Relaxed structures from a DFT study of an O vacancy near the interface of Al2O3 on Al0.25Ga0.75N(0001)

They can include metastable forms and reference structures, such as a clean host or a free molecule. Learned potentials proposed many of the starting structures, and made any amorphous part.

A periodic cell (Al142Ga112H8N150O157, charge +2), relaxed in HSE06:
569
Lattice="11.037 11.47 0 -11.92 11.47 0 -0.3357 -0.4538 23.5157" pbc="T T T"
N -8.435 12.364 0.03
N -6.34 14.658 0.046
N 5.14 14.667 0.03
N 2.537 4.008 0.138
N -0.515 4.806 0.147
N -3.616 5.508 0.097
N 0.8 10.102 0.054
N 2.1 15.464 0.094
N -0.967 16.258 0.133
N -4.07 16.97 0.06
N 0.35 21.571 0.082
N 0.359 1.689 0.223
N 4.716 6.301 0.203
N -4.566 8.601 0.193
N 6.92 8.604 0.176
N 3.946 9.349 0.233
N -0.09 13.156 0.202
N -3.198 13.869 0.156
N 8.303 13.88 0.194
N 4.264 17.775 0.219
N 1.739 7.092 0.284
N -1.435 7.857 0.338
N -7.539 9.337 0.259
N -2.369 10.928 0.339
N 9.107 10.917 0.348
N -5.391 11.64 0.327
N 6.095 11.65 0.318
N 1.289 18.555 0.281
N -1.882 19.309 0.322
Al -6.751 12.937 0.737
Al 4.735 12.934 0.724
Ga -9.737 13.657 0.743
Ga 1.726 13.658 0.731
Ga -4.572 15.196 0.691
Ga 6.934 15.201 0.716
Ga -0.982 3.015 0.789
Ga 1.237 5.266 0.826
Ga -1.89 6.014 0.837
Ga -4.937 6.774 0.796
Al 3.492 7.586 0.842
Ga -8.921 10.633 0.775
Ga 2.562 10.629 0.755
Ga -0.526 11.343 0.814
Ga -1.452 14.473 0.765
Ga -7.593 15.944 0.777
Ga 3.875 15.952 0.775
Ga 0.785 16.729 0.805
Ga -2.35 17.473 0.818
Ga -5.376 18.244 0.774
Ga -0.972 22.817 0.826
Ga 0.36 8.362 0.858
Ga -2.817 9.1 0.91
Ga 8.664 9.089 0.907
Al -5.824 9.846 0.871
Al 5.667 9.846 0.854
Al -3.646 12.194 0.892
Al 7.846 12.193 0.9
Al 3.036 19.058 0.859
Ga -0.095 19.828 0.86
N -0.961 2.976 2.731
N 4.313 4.496 2.732
N -4.961 6.804 2.744
N 6.521 6.804 2.73
N 3.398 7.569 2.728
N 5.656 9.896 2.739
N -8.935 10.673 2.732
N 2.549 10.678 2.709
N -6.756 12.869 2.68
N 4.724 12.874 2.66
N -9.771 13.644 2.714
N 1.707 13.646 2.695
N -1.41 14.442 2.711
N -4.527 15.201 2.687
N 6.951 15.202 2.698
N 3.87 15.965 2.723
N 2.949 19.037 2.741
N 1.241 5.309 2.772
N -1.866 6.02 2.782
N 0.393 8.314 2.795
N -2.761 9.095 2.822
N 8.721 9.09 2.82
N -5.828 9.895 2.754
N -0.534 11.375 2.751
N 10.942 11.375 2.765
N -3.686 12.157 2.767
N 7.796 12.157 2.772
N 0.798 16.775 2.753
N -2.311 17.486 2.766
N -0.055 19.78 2.798
Ga 4.752 6.29 3.35
Ga 3.867 9.372 3.341
Al -5.427 11.658 3.344
Al 6.056 11.656 3.336
Al -8.483 12.405 3.348
Al 2.998 12.408 3.33
Ga -6.285 14.668 3.323
Ga 5.191 14.669 3.324
Ga 2.103 15.452 3.347
Ga 0.365 1.698 3.371
Ga 2.549 3.978 3.355
Ga -0.526 4.753 3.396
Ga -3.65 5.512 3.367
Al 1.684 7.051 3.376
Ga -1.411 7.816 3.388
Ga -4.534 8.587 3.411
Ga 6.948 8.582 3.405
Ga -7.619 9.372 3.359
Ga 0.807 10.122 3.394
Ga -2.321 10.895 3.394
Ga 9.159 10.889 3.401
Ga -0.083 13.171 3.355
Ga 8.292 13.948 3.363
Ga -3.193 13.951 3.356
Ga -0.973 16.22 3.381
Ga -4.093 16.977 3.358
Ga 4.304 17.762 3.355
Al 1.234 18.519 3.38
Ga -1.856 19.278 3.39
Ga 0.36 21.588 3.409
N -5.406 11.649 5.244
N 6.074 11.648 5.235
N 2.96 12.37 5.243
N 0.309 1.719 5.325
N -2.701 2.476 5.317
N 2.541 3.973 5.306
N -3.673 5.548 5.318
N -6.691 6.319 5.31
N 4.791 6.314 5.307
N 1.664 7.036 5.273
N -1.445 7.842 5.336
N -7.646 9.388 5.309
N 3.838 9.387 5.29
N 0.824 10.129 5.336
N -2.309 10.842 5.345
N -8.522 12.367 5.265
N -0.131 13.195 5.31
N -3.141 13.949 5.312
N -6.279 14.684 5.28
N 5.196 14.688 5.277
N 2.099 15.451 5.294
N -0.993 16.18 5.339
N -4.111 17.014 5.309
N 1.219 18.507 5.278
N -1.887 19.308 5.339
N -0.552 4.707 5.35
N -4.497 8.567 5.359
N 6.984 8.562 5.355
N -10.66 10.126 5.355
N 9.169 10.838 5.352
Al -0.978 2.955 5.948
Ga -4.067 3.733 5.912
Ga 4.317 4.506 5.89
Ga -1.875 6.028 5.916
Al -4.958 6.812 5.908
Al 6.527 6.804 5.905
Ga -8.057 7.583 5.923
Ga 3.428 7.582 5.91
Ga 0.349 8.328 5.927
Al -2.75 9.088 5.924
Al 8.732 9.085 5.932
Ga -5.855 9.871 5.918
Ga 5.628 9.867 5.909
Al -8.934 10.632 5.934
Al 2.552 10.632 5.909
Ga 7.839 12.148 5.922
Ga -3.641 12.154 5.916
Ga -6.752 12.901 5.902
Ga 4.731 12.899 5.891
Ga 1.655 13.667 5.934
Al -1.42 14.432 5.939
Ga -4.51 15.205 5.913
Ga 3.872 15.983 5.888
Ga -2.319 17.497 5.92
Ga -0.098 19.796 5.946
Ga -0.095 -0.082 5.974
Ga 2.09 2.19 5.956
Ga 1.223 5.254 5.95
Ga -0.531 11.391 5.952
Ga 0.778 16.728 5.952
N 4.264 4.49 7.832
N -4.958 6.817 7.796
N 6.53 6.798 7.792
N -2.734 9.098 7.821
N 8.752 9.096 7.828
N -8.918 10.604 7.838
N 2.571 10.604 7.806
N 4.716 12.914 7.84
N -1.424 14.38 7.85
N 3.822 15.976 7.827
N -0.066 -0.052 7.936
N 2.047 2.222 7.939
N -0.986 2.899 7.856
N -4.045 3.7 7.863
N 1.248 5.221 7.928
N -1.86 6.012 7.858
N -8.051 7.622 7.879
N 3.428 7.617 7.864
N 0.352 8.313 7.876
N -5.901 9.877 7.87
N 5.581 9.869 7.858
N -0.496 11.42 7.911
N -3.641 12.177 7.875
N 7.836 12.172 7.88
N -6.769 12.914 7.854
N 1.62 13.703 7.909
N -4.488 15.168 7.866
N 0.809 16.701 7.93
N -2.304 17.482 7.862
N -0.094 19.782 7.897
Ga -3.646 5.53 8.433
Ga -6.727 6.302 8.422
Ga 4.755 6.293 8.405
Ga -4.524 8.623 8.436
Ga 6.961 8.607 8.425
Al -3.175 13.92 8.445
Ga -6.297 14.702 8.434
Ga 5.175 14.709 8.415
Al -2.734 2.443 8.451
Al 2.567 3.964 8.478
Ga -0.575 4.706 8.489
Ga 1.678 7.046 8.499
Ga -1.42 7.798 8.476
Al -7.63 9.376 8.477
Al 3.851 9.371 8.459
Ga -10.678 10.093 8.544
Ga 0.82 10.091 8.508
Ga -2.288 10.888 8.47
Ga 9.183 10.883 8.504
Ga -5.424 11.667 8.493
Ga 6.054 11.657 8.489
Ga -8.531 12.388 8.515
Ga 2.952 12.387 8.485
Al -0.108 13.169 8.514
Al 2.128 15.444 8.474
Ga -1.013 16.193 8.499
Ga -4.079 16.988 8.459
Ga 1.237 18.523 8.524
Ga -1.865 19.261 8.508
Al 0.315 1.689 8.56
N -2.714 2.464 10.334
N 4.763 6.266 10.324
N -3.146 13.936 10.33
N 5.146 14.748 10.345
N 2.643 3.97 10.394
N -3.676 5.552 10.377
N -6.71 6.283 10.353
N -1.413 7.765 10.429
N -4.543 8.709 10.384
N 6.94 8.673 10.357
N -7.631 9.407 10.383
N 3.841 9.398 10.359
N -2.262 10.88 10.418
N 2.924 12.35 10.449
N -6.32 14.731 10.374
N 2.206 15.451 10.39
N -4.105 16.994 10.408
N 0.276 1.687 10.529
N -0.611 4.681 10.46
N 1.685 7.012 10.485
N -10.641 10.042 10.511
N 0.865 10.037 10.477
N 9.194 10.879 10.454
N -5.46 11.682 10.455
N 6.006 11.66 10.454
N -8.559 12.355 10.492
N -0.13 13.165 10.463
N -1.042 16.171 10.472
N 1.26 18.495 10.512
N -1.859 19.226 10.457
Ga -4.085 3.726 10.848
Ga 1.221 5.181 10.882
Ga 6.503 6.845 10.939
Ga -4.969 6.873 10.947
Al 5.595 9.876 10.95
Ga -4.519 15.179 10.907
Ga 0.789 16.664 10.904
Al 4.378 4.551 10.971
Ga -7.977 7.594 11.003
Ga 3.494 7.579 10.968
Ga -2.722 9.111 10.971
Ga 8.738 9.097 10.997
Al -5.895 9.929 10.981
Ga -3.635 12.157 11.036
Ga -6.801 12.979 11.027
Ga 4.677 12.982 10.985
Ga 1.661 13.691 11.04
Al -1.466 14.404 11.01
Al 3.931 16.029 10.987
Ga 2.071 2.221 11.062
Al -1.062 2.936 11.085
Ga -1.934 5.999 11.079
Ga 0.342 8.251 11.109
Al -8.94 10.595 11.115
Al 2.563 10.605 11.107
Ga -0.489 11.308 11.077
Ga 7.819 12.155 11.058
Ga -12.002 11.277 11.186
Ga -2.383 17.476 11.169
Ga -0.108 19.722 11.16
H -3.574 12.144 12.573
H 7.821 12.202 12.6
O 1.101 4.958 12.717
O 6.592 7.268 12.715
O -4.844 7.373 12.734
O 5.345 9.781 12.677
O -6.178 9.957 12.73
O 4.228 13.575 12.748
O -4.585 14.824 12.745
O 6.846 14.915 12.666
O -7.195 16.191 12.738
O 0.711 16.423 12.743
O 3.847 7.413 12.776
O -7.53 7.484 12.827
O -2.352 8.95 12.815
O -1.513 14.438 12.838
O 4.27 16.256 12.769
O -2.879 20.407 12.822
O -1.163 3.04 12.937
O -2.446 6.1 12.915
O -8.924 10.759 12.917
O -0.196 10.75 12.878
O 2.625 10.847 12.928
O -7.17 13.459 12.865
O 1.872 2.412 13
O 1.456 13.826 12.969
O -2.902 17.566 13.01
O -0.726 22.174 12.996
O 0.211 7.872 13.078
O -0.199 19.333 13.06
Al -3.282 7.648 13.519
Al 5.212 14.862 13.54
Al -3.783 19.084 13.547
Al -6.121 8.371 13.64
Al -6.226 14.844 13.618
Al 0.105 14.931 13.6
Al 0.498 3.503 13.664
Al 5.316 8.208 13.673
Al -3.15 14.329 13.724
Al -2.924 2.898 13.81
Al 3.977 5.972 13.802
Al 0.85 6.351 13.768
Al -0.813 9.332 13.807
Al 4.245 10.648 13.781
Al 0.418 17.827 13.787
Al -7.363 10.754 13.872
Al 3.616 17.519 13.857
Al -8.589 13.619 13.982
Al 2.932 13.581 13.977
Al -1.394 20.64 13.959
Al 1.1 11.234 14.118
Al -10.373 11.127 14.169
O -0.353 5.36 14.641
Al -2.058 5.618 14.599
O 5.08 11.892 14.575
O -3.286 12.746 14.581
O 8.239 12.784 14.643
O 2.39 6.118 14.652
O 6.941 8.512 14.731
O -0.793 16.92 14.664
O 2.014 17.652 14.679
O -4.58 8.668 14.758
O 4.251 9.253 14.838
O -7.785 15.001 14.845
Al -2.574 17.184 14.796
O 5.092 6.709 14.914
O -7.242 9.273 14.89
O -6.363 11.836 14.859
O -0.179 12.311 14.862
O 6.212 14.302 14.884
O 3.673 14.944 14.899
O 0.444 0.811 15.031
O -6.168 6.639 14.975
O -8.788 12.126 14.979
O -2.874 15.419 15.041
O -2.357 19.094 14.991
O -2.827 4.137 15.089
O -2.296 7.325 15.055
O 0.7 9.72 15.082
O -1.997 10.126 15.058
O 9.417 10.214 15.122
O 2.419 12.252 15.066
O -5.245 14.393 15.097
O 0.266 21.124 15.141
Al -1.863 11.88 15.218
Al 9.722 11.933 15.222
Al 6.503 12.46 15.313
O 0.36 14.807 15.34
O 0.786 3.35 15.412
Al -4.888 12.579 15.441
O -4.39 17.316 15.537
Al -3.458 9.546 15.836
Al 7.942 9.529 15.816
Al 6.482 7.217 16.002
Al -5.154 7.551 16.085
Al -4.403 15.608 16.184
Al -0.569 16.178 16.322
Al -0.129 4.73 16.393
Al 2.338 6.335 16.418
O 7.078 10.94 16.36
O -4.121 11.027 16.436
Al -7.398 12.237 16.375
Al 0.016 13.342 16.379
Al 3.979 9.048 16.52
Al 6.905 14.893 16.474
Al 1.892 17.789 16.453
Al 0.56 1.906 16.553
O 2.465 8.1 16.648
Al -7.594 9.095 16.582
Al -7.556 15.342 16.586
Al 3.886 15.271 16.625
Al 0.905 9.054 16.709
O -1.658 12.712 16.736
O 1.99 19.557 16.732
O -1.152 1.267 16.764
Al 2.831 12.173 16.802
O -2.177 17.161 16.822
Al 0.482 20.592 16.791
O -1.797 5.607 16.888
O 0.714 6.152 16.888
Al -2.332 18.941 16.905
Al -1.954 7.362 16.96
O -3.64 8.106 16.979
O 7.938 8.172 16.977
O 6.338 13.221 16.961
O 0.333 17.477 17
O -5.744 12.794 17.052
O -8.086 13.745 17.141
O 5.26 7.966 17.196
O -0.788 8.718 17.206
O 5.52 15.839 17.232
O -5.978 15.891 17.241
O 3.26 5.112 17.291
O -6.322 8.041 17.289
O -7.572 10.698 17.328
O 3.762 10.69 17.278
O 2.861 16.575 17.314
O -1.156 20.223 17.311
O 3.432 13.737 17.412
O 1.133 12.331 17.458
O -0.581 14.786 17.524
O -0.182 3.38 17.596
O -3.39 15.15 17.659
O -2.927 3.581 17.801
Al 6.802 11.837 17.866
Al -2.264 13.831 17.948
Al -1.784 2.284 18.03
Al -4.716 11.771 17.953
O -10.396 12.759 17.967
O 1.486 9.704 18.32
O -9.931 9.793 18.365
Al -2.844 16.71 18.547
Al -2.385 5.148 18.59
O 8.147 12.466 18.717
O -3.401 12.595 18.689
Al -8.634 13.711 18.824
O -1.78 7.128 18.866
Al 5.048 7.601 18.921
Al -1.232 9.152 18.937
O -2.222 18.575 18.869
Al -6.472 7.625 19.026
O 5.863 10.807 19.001
Al 1.046 11.3 19.018
Al -1.675 20.629 18.999
O -5.579 10.722 19.089
O -0.655 10.88 19.121
Al -10.401 11.379 19.103
Al -6.032 16.024 19.063
Al 5.507 16.091 19.074
O 2.116 3.581 19.224
O 3.71 8.744 19.237
O -2.816 9.998 19.184
Al 4.057 10.57 19.188
Al 3.106 13.803 19.22
O 1.714 14.996 19.234
Al 2.473 16.706 19.231
O -1.061 22.336 19.197
Al 2.933 5.214 19.254
O -6.816 5.925 19.291
O 4.649 5.935 19.294
O -7.783 8.769 19.322
O 8.679 9.982 19.293
Al -7.4 10.6 19.253
O 2.86 11.991 19.342
Al -0.15 14.86 19.333
Al 0.303 3.359 19.379
O 1.674 6.546 19.36
O -1.232 13.457 19.439
O -1.262 16.299 19.427
O 1.255 18.033 19.397
O -0.835 2.004 19.544
O -0.82 4.836 19.511
Al 1.917 8.339 19.516
O -8.533 12.01 19.492
O -7.133 14.671 19.537
O -3.916 5.14 19.597
Al -2.058 11.837 19.572
O -4.386 16.584 19.569
Al 1.464 19.848 19.557
Al -0.2 6.563 19.701
Al -4.384 9.62 19.743
Al 7.053 9.695 19.724
Al 9.464 11.803 19.659
O 4.567 14.693 19.663
Al -0.64 18.024 19.674
O -5.001 8.03 19.811
O 6.443 8.098 19.795
O 0.088 8.407 19.945
O -0.345 19.864 19.963
O -10.345 11.131 21.03
O 1.115 11.111 20.967
O 3.935 10.556 21.136
O 0.562 3.554 21.245
O 3.051 5.044 21.176
O -7.501 10.55 21.212
O -5.212 13.469 21.225
O 0.103 15.033 21.204
O 2.644 16.484 21.154
O 2.029 8.594 21.328
O -2.619 11.996 21.289
O 6.34 13.448 21.289
O 2.95 13.648 21.262
O -9.462 8.601 21.372
O 8.9 11.989 21.362
O -8.511 13.682 21.445
Al -6.696 14.329 21.435
O -6.128 16.157 21.414
O -1.148 17.723 21.435
O -2.521 3.779 21.501
O -5.642 4.739 21.49
O -0.68 6.292 21.466
O -4.249 9.687 21.505
O 7.176 9.732 21.503
Al 4.925 14.378 21.544
O -2.981 15.227 21.464
Al -4.332 16.523 21.512
Al -3.852 5.074 21.571
O -3.465 6.868 21.619
O -6.677 7.569 21.584
O 4.805 7.571 21.588
O -1.465 9.208 21.625
Al 0.451 9.511 21.621
Al 2.683 11.819 21.576
Al -8.752 11.859 21.571
O -3.931 18.333 21.587
O -1.911 20.657 21.641
Al 6.605 8.023 21.74
Al 1.793 15.034 21.737
Al 0.011 21.005 21.658
Al 2.253 3.565 21.777
Al -0.868 4.477 21.759
Al -4.865 8.005 21.774
Al -3.6 13.505 21.781
Al 7.954 13.508 21.824
Al -1.339 15.925 21.755
Al 4.47 5.821 21.855
Al -7.834 8.939 21.911
Al 3.653 8.93 21.883
Al 4.028 17.297 21.88
Al -1.854 7.473 22.031
Al -2.738 10.402 22.043
Al 8.723 10.374 22.049
Al -2.31 18.917 22.01
H 0.01 1.213 22.719
H -0.442 12.68 22.699
H 1.369 6.653 22.781
H -5.702 11.169 22.819
H 5.815 11.179 22.812
H 0.925 18.138 22.778
N 2.706 11.924 23.511
